Relaxed point defects in CsAc2CuTeSe3 (Cmcm)

Each is one defect in a periodic cell, named by the atoms that it adds and removes. Nearby atoms may have rearranged, and its site needn't be the most stable one. Unless it was free, the lattice is the bulk crystal's, which may come from another functional.

One Te vacancy (Ac20Cs10Cu10Se30Te9), relaxed in r2SCAN+rVV10:
79
Lattice="-11.3054 -7.9038 0 11.3054 -7.9038 0 0 -15.8076 15.1953" pbc="T T T"
Te -6.777 -7.904 0
Te -2.259 -7.904 0
Te 2.259 -7.904 0
Te 6.777 -7.904 0
Ac -9.089 -10.11 0.938
Ac 9.089 -10.11 0.938
Ac -4.517 -10.173 0.958
Ac 0 -10.164 0.967
Ac 4.517 -10.173 0.958
Se -2.25 -12.074 1.794
Se 2.25 -12.074 1.794
Se -6.833 -12.004 1.769
Se 6.833 -12.004 1.769
Se 0 -4.131 1.783
Cu 0 -18.46 3.785
Se -2.249 -17.13 3.783
Se 2.249 -17.13 3.783
Cs -4.54 -14.243 3.788
Cs 0 -14.227 3.837
Cs 4.54 -14.243 3.788
Cu -6.794 -10.565 3.794
Cu -2.254 -10.602 3.8
Cu 2.254 -10.602 3.8
Cu 6.794 -10.565 3.794
Se -4.521 -9.261 3.797
Se 0 -9.266 3.807
Se 4.521 -9.261 3.797
Cs -2.258 -6.354 3.791
Cs 2.258 -6.354 3.791
Se 0 -19.952 5.787
Se -6.789 -12.052 5.795
Se -2.263 -12.064 5.816
Se 2.263 -12.064 5.816
Se 6.789 -12.052 5.795
Ac -2.261 -18.061 6.619
Ac 2.261 -18.061 6.619
Ac -4.523 -10.168 6.634
Ac 0 -10.172 6.646
Ac 4.523 -10.168 6.634
Te -9.044 -15.808 7.598
Te -4.524 -15.808 7.598
Te 0 -15.808 7.598
Te 4.524 -15.808 7.598
Te 9.044 -15.808 7.598
Ac 0 -21.443 8.55
Ac -4.523 -21.447 8.562
Ac 4.523 -21.447 8.562
Ac -2.261 -13.554 8.576
Ac 2.261 -13.554 8.576
Se -6.789 -19.563 9.4
Se -2.263 -19.551 9.379
Se 2.263 -19.551 9.379
Se 6.789 -19.563 9.4
Se 0 -11.664 9.408
Cs -2.258 -25.261 11.404
Cs 2.258 -25.261 11.404
Se -4.521 -22.354 11.398
Se 4.521 -22.354 11.398
Se 0 -22.349 11.388
Cu -6.794 -21.05 11.401
Cu -2.254 -21.013 11.395
Cu 2.254 -21.013 11.395
Cu 6.794 -21.05 11.401
Cs -4.54 -17.372 11.408
Cs 0 -17.388 11.358
Cs 4.54 -17.372 11.408
Se -2.249 -14.485 11.413
Se 2.249 -14.485 11.413
Cu 0 -13.155 11.41
Se 0 -27.484 13.413
Se -6.833 -19.611 13.427
Se 6.833 -19.611 13.427
Se -2.25 -19.541 13.402
Se 2.25 -19.541 13.402
Ac 0 -21.451 14.228
Ac -4.517 -21.442 14.238
Ac 4.517 -21.442 14.238
Ac -9.089 -21.505 14.257
Ac 9.089 -21.505 14.257
